Relaxed crystal structures

RhAuSn4 (P4/mmm), relaxed in r2SCAN:
{"group": "P4/mmm", "cell": {"a": 4.595, "c": 6.575}, "sites": [["Rh", "1a", 0, 0, 0], ["Au", "1d", 0.5, 0.5, 0.5], ["Sn", "4i", 0, 0.5, 0.2369]]}

PdPbSn (Cmce), relaxed in r2SCAN:
{"group": "Cmce", "cell": {"a": 12.533, "b": 6.68, "c": 6.707}, "sites": [["Pd", "8d", 0.1281, 0, 0], ["Pb", "8f", 0, 0.336, 0.1665], ["Sn", "8e", 0.25, 0.2456, 0.25]]}

Ag2Sn5Te7 (P-1), relaxed in r2SCAN:
{"group": "P-1", "cell": {"a": 7.534, "b": 7.604, "c": 7.579, "alpha": 99.69, "beta": 99.51, "gamma": 99.2}, "sites": [["Sn", "1a", 0, 0, 0], ["Ag", "2i", 0.5689, 0.2938, 0.1519], ["Sn", "2i", 0.1439, 0.5806, 0.2748], ["Sn", "2i", 0.2808, 0.1406, 0.5587], ["Te", "1h", 0.5, 0.5, 0.5], ["Te", "2i", 0.0811, 0.7817, 0.6477], ["Te", "2i", 0.6358, 0.0698, 0.7962], ["Te", "2i", 0.7744, 0.6411, 0.0696]]}

AgCuSn5Te7 (P1), relaxed in r2SCAN:
{"group": "P1", "cell": {"a": 7.481, "b": 7.692, "c": 7.603, "alpha": 98.24, "beta": 99.43, "gamma": 98.11}, "sites": [["Sn", "1a", 0, 0, 0], ["Cu", "1a", 0.6498, 0.3795, 0.2353], ["Ag", "1a", 0.4275, 0.7101, 0.8576], ["Sn", "1a", 0.1415, 0.5727, 0.2765], ["Sn", "1a", 0.8587, 0.4087, 0.7292], ["Sn", "1a", 0.2802, 0.1315, 0.5616], ["Sn", "1a", 0.7128, 0.852, 0.439], ["Te", "1a", 0.484, 0.4734, 0.491], ["Te", "1a", 0.0748, 0.7531, 0.6404], ["Te", "1a", 0.8985, 0.1916, 0.3363], ["Te", "1a", 0.6283, 0.0444, 0.775], ["Te", "1a", 0.3485, 0.9033, 0.2011], ["Te", "1a", 0.758, 0.6138, 0.0523], ["Te", "1a", 0.216, 0.3325, 0.9243]]}

Ag3Cd2ScSn12Te18 (P2/m), relaxed in r2SCAN:
{"group": "P2/m", "cell": {"a": 10.749, "b": 13.248, "c": 7.641, "beta": 89.92}, "sites": [["Sc", "1a", 0, 0, 0], ["Cd", "2i", 0, 0.3347, 0], ["Ag", "1f", 0, 0.5, 0.5], ["Ag", "2k", 0, 0.1675, 0.5], ["Sn", "2m", 0.3314, 0, 0.6706], ["Sn", "4o", 0.3301, 0.3344, 0.6644], ["Sn", "2n", 0.3204, 0.5, 0.1627], ["Sn", "4o", 0.3216, 0.1678, 0.1684], ["Te", "1d", 0.5, 0, 0], ["Te", "2j", 0.5, 0.3343, 0], ["Te", "1h", 0.5, 0.5, 0.5], ["Te", "2l", 0.5, 0.1681, 0.5], ["Te", "2m", 0.1515, 0, 0.3241], ["Te", "4o", 0.1527, 0.3332, 0.3334], ["Te", "2n", 0.1563, 0.5, 0.8312], ["Te", "4o", 0.1546, 0.1607, 0.8387]]}

Pd3PbSn5 (P4/nmm), relaxed in r2SCAN:
{"group": "P4/nmm", "origin": 1, "cell": {"a": 4.63, "c": 19.593}, "sites": [["Pb", "2a", 0, 0, 0], ["Pd", "2c", 0, 0.5, 0.0969], ["Sn", "4f", 0, 0, 0.173], ["Pd", "2c", 0, 0.5, 0.7441], ["Sn", "4f", 0, 0, 0.3362], ["Pd", "2c", 0, 0.5, 0.4176], ["Sn", "2b", 0, 0, 0.5]]}
